Relaxed structures from a DFT study of Re on W's site beside O on Se's site in free-standing monolayer 2H-WSe2

They can include metastable forms and reference structures, such as a clean host or a free molecule. Learned potentials proposed many of the starting structures, and made any amorphous part.

A slab (OReSe71W35, net moment 1 μB), relaxed in HSE06:
108
Lattice="19.7233 0 0 -9.8616 17.0809 0 0 0 19" pbc="T T F"
Se 0 1.98 7.692
Se 3.271 1.918 7.909
Se 16.452 1.918 7.909
Se -1.66 4.776 7.903
Se 1.66 4.776 7.903
Se 0 7.621 7.937
Se 9.862 13.233 7.949
Se -6.577 13.276 7.948
Se 6.577 13.276 7.948
Se -4.947 16.133 7.938
Se 4.947 16.133 7.937
Se 6.564 1.905 7.963
Se 9.862 1.903 7.974
Se 13.159 1.905 7.962
Se 8.218 4.744 7.979
Se 11.505 4.744 7.979
Se 4.935 4.753 7.953
Se 14.789 4.753 7.952
Se -3.292 7.604 7.959
Se 3.292 7.604 7.959
Se 6.574 7.589 7.979
Se 9.862 7.584 7.985
Se 13.149 7.589 7.979
Se -4.935 10.44 7.975
Se 4.935 10.44 7.975
Se 8.214 10.421 7.981
Se 11.509 10.421 7.981
Se -1.647 10.453 7.966
Se 1.647 10.453 7.966
Se -3.294 13.292 7.97
Se 0 13.296 7.968
Se 3.294 13.292 7.97
Se -8.289 16.12 7.956
Se -1.649 16.141 7.968
Se 1.649 16.141 7.968
Se 8.289 16.12 7.956
Re 0 0.272 9.48
W -1.537 2.84 9.503
W 1.538 2.84 9.504
W 3.25 0.014 9.568
W 6.548 0.005 9.616
W 9.862 0.007 9.63
W 13.176 0.005 9.616
W 16.473 0.014 9.568
W 8.208 2.844 9.634
W 11.516 2.844 9.633
W 4.895 2.855 9.604
W 14.829 2.855 9.604
W -3.281 5.69 9.605
W 0 5.7 9.569
W 3.281 5.69 9.605
W 6.565 5.688 9.634
W 9.862 5.688 9.644
W 13.158 5.688 9.634
W -4.926 8.539 9.635
W -1.641 8.544 9.617
W 1.641 8.544 9.617
W 4.926 8.539 9.635
W 8.215 8.529 9.645
W 11.508 8.529 9.645
W -6.574 11.396 9.636
W -3.292 11.393 9.631
W 0 11.397 9.628
W 3.292 11.393 9.631
W 6.574 11.396 9.636
W 9.862 11.369 9.638
W -4.954 14.247 9.617
W -1.648 14.244 9.628
W 1.648 14.244 9.628
W 4.954 14.247 9.617
W 8.24 14.177 9.61
W 11.484 14.177 9.61
O 0 2.016 10.569
Se 3.172 1.912 11.218
Se 16.552 1.912 11.217
Se -1.603 4.692 11.225
Se 1.603 4.692 11.225
Se -8.337 16.217 11.161
Se 8.337 16.217 11.161
Se 6.532 1.901 11.276
Se 9.862 1.898 11.293
Se 13.192 1.9 11.276
Se 4.903 4.734 11.28
Se 8.208 4.737 11.299
Se 11.516 4.737 11.299
Se 14.821 4.734 11.279
Se -3.271 7.578 11.281
Se 0 7.572 11.264
Se 3.271 7.578 11.281
Se 6.563 7.583 11.301
Se 9.862 7.583 11.308
Se 13.161 7.582 11.301
Se -4.93 10.441 11.296
Se -1.643 10.44 11.286
Se 1.643 10.44 11.286
Se 4.93 10.442 11.296
Se 8.211 10.432 11.301
Se 11.512 10.432 11.301
Se -6.585 13.305 11.296
Se -3.302 13.302 11.282
Se 0 13.297 11.289
Se 3.303 13.302 11.282
Se 6.585 13.305 11.296
Se 9.862 13.268 11.295
Se -1.662 16.144 11.283
Se 1.662 16.144 11.283
Se -4.989 16.158 11.262
Se 4.989 16.158 11.262

A slab (OReSe71W35, net moment 1 μB), relaxed in HSE06:
108
Lattice="19.7233 0 0 -9.8616 17.0809 0 0 0 19" pbc="T T F"
Se 0.001 1.975 7.689
Se 3.272 1.913 7.907
Se 16.452 1.912 7.906
Se -1.66 4.771 7.901
Se 1.66 4.772 7.901
Se 0 7.617 7.937
Se 9.862 13.227 7.949
Se -6.577 13.27 7.949
Se 6.577 13.269 7.948
Se -4.947 16.127 7.938
Se 4.947 16.126 7.937
Se 6.565 1.899 7.963
Se 9.862 1.898 7.976
Se 13.159 1.899 7.963
Se 4.936 4.748 7.953
Se 8.219 4.739 7.981
Se 11.505 4.739 7.981
Se 14.787 4.748 7.953
Se -3.293 7.599 7.96
Se 3.292 7.599 7.96
Se 6.575 7.584 7.982
Se 9.862 7.579 7.989
Se 13.148 7.584 7.982
Se -4.935 10.434 7.977
Se -1.647 10.448 7.968
Se 1.647 10.447 7.968
Se 4.935 10.433 7.977
Se 8.214 10.415 7.985
Se 11.509 10.415 7.985
Se -3.294 13.286 7.972
Se 0 13.29 7.969
Se 3.294 13.286 7.972
Se -8.288 16.112 7.954
Se -1.649 16.135 7.969
Se 1.649 16.135 7.969
Se 8.29 16.112 7.955
Re 0.001 0.265 9.476
W -1.537 2.834 9.5
W 1.537 2.836 9.5
W 3.249 0.009 9.567
W 6.547 -0.001 9.617
W 9.862 0.001 9.631
W 16.474 0.008 9.566
W 4.895 2.849 9.604
W 8.208 2.838 9.635
W 11.516 2.838 9.635
W 14.83 2.849 9.603
W -3.281 5.684 9.604
W 0 5.694 9.567
W 3.281 5.684 9.604
W 6.566 5.682 9.636
W 9.862 5.682 9.648
W 13.158 5.682 9.636
W -4.926 8.534 9.637
W -1.641 8.538 9.618
W 1.641 8.538 9.618
W 4.926 8.533 9.637
W 8.215 8.524 9.649
W 11.509 8.524 9.649
W -6.573 11.391 9.639
W -3.292 11.387 9.633
W 0 11.391 9.629
W 3.292 11.386 9.633
W 6.573 11.39 9.638
W 9.862 11.364 9.641
W -4.955 14.242 9.618
W -1.648 14.238 9.629
W 1.647 14.238 9.629
W 4.955 14.242 9.617
W 8.239 14.17 9.61
W 11.484 14.171 9.61
W 3.315 17.079 9.616
O 0 2.011 10.564
Se 3.17 1.907 11.216
Se 16.553 1.906 11.216
Se -1.603 4.685 11.223
Se 1.603 4.686 11.223
Se -8.338 16.212 11.159
Se 8.338 16.211 11.158
Se 6.531 1.895 11.277
Se 9.862 1.892 11.295
Se 13.193 1.894 11.276
Se 4.902 4.728 11.28
Se 8.207 4.73 11.301
Se 11.517 4.73 11.301
Se 14.822 4.728 11.28
Se -3.271 7.571 11.282
Se 0 7.566 11.264
Se 3.271 7.571 11.282
Se 6.562 7.577 11.303
Se 9.862 7.577 11.311
Se 13.161 7.576 11.303
Se -4.929 10.436 11.298
Se -1.643 10.434 11.287
Se 1.643 10.434 11.287
Se 4.929 10.436 11.298
Se 8.211 10.427 11.304
Se 11.512 10.427 11.304
Se -6.585 13.3 11.297
Se -3.303 13.297 11.283
Se 0 13.291 11.29
Se 3.303 13.297 11.283
Se 6.586 13.3 11.297
Se 9.861 13.265 11.296
Se -1.662 16.139 11.284
Se 1.663 16.139 11.284
Se -4.991 16.153 11.262
Se 4.991 16.152 11.261

A slab (OReSe71W35, charge -1), relaxed in HSE06:
108
Lattice="19.7233 0 0 -9.8616 17.0809 0 0 0 19" pbc="T T F"
Se 0 2.039 7.672
Se 3.256 1.918 7.921
Se 16.467 1.919 7.922
Se -1.661 4.802 7.914
Se 1.66 4.802 7.913
Se -4.965 16.129 7.949
Se 6.556 1.899 7.977
Se 9.862 1.898 7.988
Se 13.168 1.9 7.978
Se 8.216 4.737 7.996
Se 11.507 4.737 7.997
Se 4.929 4.75 7.968
Se 14.794 4.751 7.969
Se -3.291 7.612 7.975
Se 0 7.637 7.951
Se 3.291 7.611 7.975
Se 6.571 7.581 7.999
Se 9.862 7.574 8.006
Se 13.152 7.582 7.999
Se -4.935 10.435 7.994
Se 4.935 10.435 7.994
Se 8.209 10.403 8.005
Se 11.514 10.403 8.005
Se -1.647 10.459 7.982
Se 1.648 10.459 7.982
Se 9.862 13.191 7.967
Se -6.574 13.26 7.952
Se -3.299 13.292 7.988
Se 0.001 13.297 7.981
Se 3.3 13.292 7.989
Se 6.574 13.26 7.952
Se -8.334 16.091 8.004
Se -1.653 16.138 7.981
Se 1.654 16.138 7.981
Se 4.965 16.13 7.95
Se 8.333 16.09 8.004
Re 0 0.388 9.469
W -1.522 2.873 9.513
W 1.522 2.873 9.512
W 3.232 0.01 9.574
W 9.862 0.002 9.642
W 16.491 0.01 9.575
W 8.205 2.836 9.647
W 11.518 2.836 9.648
W 4.883 2.851 9.616
W 14.84 2.851 9.617
W -3.28 5.701 9.621
W 0 5.72 9.582
W 3.28 5.701 9.62
W -1.641 8.553 9.634
W 1.641 8.552 9.633
W -3.292 11.392 9.648
W 0 11.402 9.643
W 3.292 11.392 9.648
W 8.238 14.107 9.63
W 11.485 14.108 9.629
W -4.965 14.243 9.631
W -1.647 14.243 9.641
W 1.648 14.243 9.641
W 4.966 14.243 9.631
W -3.323 17.079 9.627
W 3.324 17.079 9.628
W 6.561 5.679 9.651
W 9.861 5.677 9.662
W 13.162 5.68 9.651
W -4.923 8.537 9.654
W 4.923 8.536 9.653
W 8.212 8.513 9.666
W 11.511 8.513 9.666
W 9.862 11.343 9.662
W -6.566 11.393 9.656
W 6.566 11.392 9.656
O 0 2.097 10.625
Se -8.382 16.198 11.126
Se 8.382 16.198 11.127
Se 3.152 1.909 11.223
Se 16.571 1.91 11.223
Se -1.604 4.713 11.24
Se 1.604 4.712 11.24
Se 6.522 1.893 11.285
Se 9.862 1.891 11.305
Se 13.201 1.894 11.286
Se 4.895 4.727 11.293
Se 8.204 4.725 11.313
Se 11.518 4.726 11.314
Se 14.828 4.728 11.293
Se -3.269 7.583 11.3
Se 0 7.585 11.281
Se 3.269 7.582 11.299
Se 6.558 7.571 11.318
Se 9.861 7.57 11.327
Se 13.165 7.572 11.319
Se -4.926 10.438 11.314
Se -1.642 10.446 11.302
Se 1.642 10.446 11.302
Se 4.927 10.437 11.314
Se 8.203 10.413 11.32
Se 11.52 10.414 11.32
Se 9.862 13.229 11.32
Se -6.577 13.292 11.327
Se -3.306 13.305 11.293
Se 0 13.3 11.303
Se 3.307 13.305 11.293
Se 6.577 13.291 11.328
Se -1.667 16.143 11.293
Se 1.668 16.143 11.294
Se -5.01 16.159 11.269
Se 5.01 16.159 11.27

A slab (OReSe71W35, charge +1), relaxed in rev-vdW-DF2:
108
Lattice="19.8263 0 0 -9.9132 17.1701 0 0 0 19" pbc="T T F"
Se 0.001 1.896 7.688
Se 3.303 1.922 7.882
Se 6.607 1.914 7.93
Se 9.913 1.914 7.942
Se 13.219 1.914 7.927
Se 16.525 1.922 7.879
Se -1.662 4.758 7.879
Se 1.663 4.758 7.881
Se 4.965 4.773 7.923
Se 8.263 4.772 7.945
Se 11.562 4.772 7.944
Se 14.861 4.773 7.92
Se -3.308 7.626 7.928
Se 0 7.634 7.908
Se 3.308 7.626 7.929
Se 6.612 7.632 7.944
Se 9.913 7.631 7.949
Se 13.214 7.632 7.943
Se -4.962 10.492 7.942
Se -1.655 10.493 7.935
Se 1.655 10.492 7.934
Se 4.962 10.491 7.942
Se 8.263 10.491 7.943
Se 11.564 10.491 7.943
Se 9.914 13.35 7.92
Se -6.612 13.357 7.928
Se -3.305 13.354 7.935
Se 0 13.356 7.937
Se 3.305 13.354 7.934
Se 6.613 13.356 7.926
Se -8.282 16.219 7.891
Se -4.952 16.215 7.909
Se -1.653 16.221 7.937
Se 1.651 16.221 7.935
Se 4.952 16.214 7.905
Se 8.283 16.219 7.89
Re 0.001 0.116 9.485
W -1.55 2.8 9.499
W 1.551 2.801 9.5
W 3.283 0.011 9.563
W 6.593 0.007 9.608
W 9.913 0.005 9.619
W 13.233 0.007 9.605
W 16.543 0.011 9.56
W 4.933 2.864 9.598
W 8.254 2.862 9.623
W 11.573 2.862 9.621
W 14.894 2.864 9.594
W 0 5.698 9.56
W 3.296 5.698 9.595
W 6.604 5.72 9.622
W 9.913 5.723 9.63
W 13.222 5.72 9.62
W 16.531 5.698 9.593
W -4.954 8.578 9.62
W -1.649 8.571 9.605
W 1.649 8.571 9.605
W 4.954 8.578 9.621
W 8.261 8.587 9.63
W 11.566 8.587 9.629
W -3.308 11.447 9.618
W 0 11.444 9.616
W 3.308 11.447 9.617
W -6.616 11.456 9.621
W 6.616 11.457 9.62
W 9.913 11.456 9.62
W -8.274 14.334 9.595
W -4.966 14.32 9.607
W -1.656 14.312 9.617
W 1.656 14.312 9.616
W 4.967 14.32 9.604
W 8.274 14.333 9.594
O 0 1.907 10.542
Se 3.207 1.916 11.237
Se 16.619 1.916 11.234
Se -1.61 4.679 11.231
Se 1.609 4.679 11.233
Se -8.331 16.31 11.216
Se 8.331 16.309 11.213
Se 6.578 1.911 11.292
Se 9.914 1.91 11.303
Se 13.249 1.911 11.288
Se 4.935 4.758 11.29
Se 8.254 4.767 11.308
Se 11.573 4.766 11.306
Se 14.891 4.757 11.287
Se -3.29 7.602 11.286
Se 0 7.589 11.272
Se 3.29 7.603 11.288
Se 6.602 7.628 11.307
Se 9.913 7.632 11.312
Se 13.224 7.627 11.306
Se -4.959 10.493 11.3
Se -1.652 10.48 11.292
Se 1.652 10.48 11.292
Se 4.958 10.494 11.299
Se 8.262 10.503 11.306
Se 11.564 10.502 11.307
Se -6.625 13.384 11.289
Se -3.314 13.362 11.294
Se 0.001 13.356 11.296
Se 3.315 13.363 11.292
Se 6.624 13.385 11.288
Se 9.913 13.384 11.287
Se -4.993 16.236 11.276
Se -1.664 16.224 11.294
Se 1.665 16.224 11.293
Se 4.993 16.237 11.272

A slab (OReSe71W35, net moment 1 μB), relaxed in rev-vdW-DF2:
108
Lattice="19.8263 0 0 -9.9132 17.1701 0 0 0 19" pbc="T T F"
Se 0 1.971 7.671
Se 3.292 1.927 7.891
Se 6.6 1.914 7.945
Se 13.226 1.914 7.944
Se 16.535 1.927 7.89
Se -1.667 4.792 7.887
Se 1.668 4.793 7.887
Se 4.961 4.776 7.936
Se 14.866 4.776 7.936
Se -3.308 7.64 7.941
Se 3.308 7.64 7.941
Se 0 7.655 7.919
Se -1.655 10.503 7.949
Se 1.655 10.503 7.949
Se -6.606 13.345 7.926
Se 6.607 13.345 7.925
Se 9.913 13.31 7.93
Se 0 13.362 7.949
Se -8.32 16.197 7.933
Se -4.97 16.215 7.92
Se -1.657 16.223 7.95
Se 1.656 16.223 7.949
Se 4.969 16.215 7.919
Se 8.322 16.198 7.933
Se 9.913 1.912 7.956
Se 8.262 4.769 7.962
Se 11.565 4.768 7.961
Se 6.609 7.629 7.961
Se 9.913 7.625 7.967
Se 13.217 7.629 7.961
Se -4.962 10.493 7.959
Se 4.962 10.493 7.958
Se 8.258 10.477 7.963
Se 11.568 10.478 7.963
Se -3.309 13.358 7.952
Se 3.309 13.358 7.951
Re 0 0.249 9.478
W -1.545 2.842 9.505
W 1.545 2.843 9.505
W 3.27 0.015 9.569
W 6.584 0.005 9.618
W 9.913 0.005 9.632
W 13.242 0.004 9.617
W 16.556 0.015 9.568
W 4.922 2.866 9.607
W 8.251 2.858 9.636
W 11.575 2.858 9.636
W 14.904 2.866 9.606
W -3.296 5.717 9.607
W 0 5.722 9.57
W 3.296 5.717 9.607
W 6.601 5.718 9.636
W 9.913 5.718 9.646
W 13.226 5.717 9.636
W -4.951 8.58 9.637
W -1.65 8.583 9.619
W 1.65 8.583 9.619
W 4.951 8.581 9.637
W 8.259 8.576 9.647
W 11.568 8.576 9.647
W 3.308 11.45 9.632
W 9.913 11.433 9.639
W -6.61 11.46 9.637
W -3.308 11.45 9.633
W 0 11.454 9.629
W 6.61 11.46 9.637
W -4.978 14.318 9.618
W -1.655 14.315 9.629
W 1.655 14.316 9.629
W 4.978 14.318 9.617
W 8.273 14.253 9.61
W 11.554 14.252 9.61
O -0.001 2.005 10.585
Se 3.19 1.92 11.24
Se 16.636 1.919 11.24
Se -1.611 4.706 11.245
Se 1.611 4.707 11.245
Se -8.372 16.296 11.184
Se 8.372 16.297 11.184
Se 6.568 1.909 11.299
Se 9.913 1.907 11.315
Se 13.258 1.909 11.298
Se 4.929 4.758 11.301
Se 8.251 4.762 11.321
Se 11.575 4.761 11.32
Se 14.898 4.757 11.3
Se -3.288 7.613 11.304
Se 0 7.605 11.285
Se 3.288 7.614 11.304
Se 6.598 7.623 11.322
Se 9.914 7.625 11.329
Se 13.229 7.622 11.322
Se -4.957 10.495 11.315
Se -1.651 10.49 11.307
Se 1.651 10.49 11.307
Se 4.957 10.495 11.315
Se 8.256 10.489 11.322
Se 11.57 10.489 11.322
Se 9.913 13.346 11.313
Se -6.616 13.375 11.32
Se -3.318 13.368 11.303
Se 0 13.363 11.31
Se 3.318 13.369 11.302
Se 6.616 13.375 11.319
Se -5.013 16.24 11.282
Se -1.67 16.227 11.304
Se 1.67 16.227 11.304
Se 5.013 16.24 11.281

A slab (OReSe71W35, charge -1), relaxed in rev-vdW-DF2:
108
Lattice="19.8263 0 0 -9.9132 17.1701 0 0 0 19" pbc="T T F"
Se -0.001 2.023 7.649
Se 3.276 1.929 7.901
Se 16.548 1.929 7.902
Se -1.668 4.815 7.894
Se 1.666 4.815 7.894
Se 4.952 4.775 7.949
Se 14.872 4.777 7.949
Se -3.307 7.649 7.949
Se 0 7.67 7.929
Se -6.603 13.338 7.919
Se 6.604 13.338 7.922
Se 9.912 13.278 7.941
Se -4.985 16.215 7.927
Se 4.985 16.215 7.93
Se 6.591 1.912 7.955
Se 9.913 1.91 7.966
Se 13.234 1.912 7.956
Se 8.258 4.765 7.975
Se 11.566 4.765 7.975
Se 3.307 7.648 7.95
Se 6.605 7.626 7.976
Se 9.912 7.621 7.98
Se 13.22 7.626 7.975
Se -4.964 10.494 7.973
Se -1.654 10.51 7.959
Se 1.657 10.51 7.96
Se 4.965 10.494 7.975
Se 8.255 10.466 7.978
Se 11.57 10.466 7.977
Se -3.313 13.362 7.964
Se 0.002 13.367 7.957
Se 3.315 13.362 7.966
Se -8.362 16.176 7.973
Se -1.66 16.224 7.958
Se 1.661 16.224 7.959
Se 8.36 16.177 7.975
Re -0.001 0.356 9.471
W -1.527 2.871 9.512
W 1.525 2.871 9.512
W 3.255 0.011 9.573
W 6.577 0.002 9.625
W 9.913 0.005 9.64
W 13.25 0.003 9.627
W 16.57 0.012 9.575
W 4.911 2.863 9.616
W 8.248 2.852 9.645
W 11.577 2.852 9.645
W 14.913 2.865 9.616
W -3.293 5.732 9.618
W -0.001 5.741 9.58
W 3.291 5.731 9.619
W 6.595 5.713 9.648
W 13.229 5.714 9.647
W -4.946 8.579 9.648
W -1.651 8.592 9.629
W 1.651 8.591 9.63
W -6.609 11.468 9.65
W -3.308 11.453 9.643
W 0.001 11.462 9.639
W 3.309 11.453 9.645
W 8.268 14.192 9.625
W 11.559 14.191 9.624
W -4.99 14.316 9.626
W -1.653 14.318 9.637
W 1.655 14.318 9.639
W 4.991 14.317 9.629
W 9.912 5.715 9.658
W 4.945 8.579 9.65
W 8.257 8.566 9.661
W 11.568 8.566 9.66
W 9.913 11.416 9.655
W 6.61 11.468 9.652
O -0.001 2.074 10.644
Se 3.172 1.918 11.243
Se 16.652 1.92 11.244
Se -8.41 16.282 11.154
Se 8.41 16.283 11.156
Se 6.559 1.905 11.305
Se 9.912 1.904 11.323
Se 13.266 1.907 11.306
Se -1.612 4.726 11.257
Se 1.61 4.726 11.258
Se 4.919 4.754 11.309
Se 8.247 4.755 11.329
Se 11.577 4.756 11.329
Se 14.905 4.756 11.308
Se -3.285 7.621 11.318
Se 0 7.618 11.297
Se 3.284 7.62 11.319
Se 6.593 7.617 11.333
Se 9.913 7.618 11.342
Se 13.233 7.618 11.332
Se -4.957 10.496 11.324
Se -1.65 10.498 11.316
Se 1.651 10.498 11.317
Se 4.958 10.496 11.326
Se 8.251 10.477 11.336
Se 11.576 10.477 11.335
Se 9.914 13.314 11.333
Se -6.607 13.369 11.349
Se -3.321 13.374 11.308
Se 0.001 13.368 11.32
Se 3.322 13.374 11.31
Se -5.03 16.243 11.286
Se -1.674 16.228 11.311
Se 1.674 16.228 11.312
Se 5.03 16.244 11.289
Se 6.609 13.369 11.351
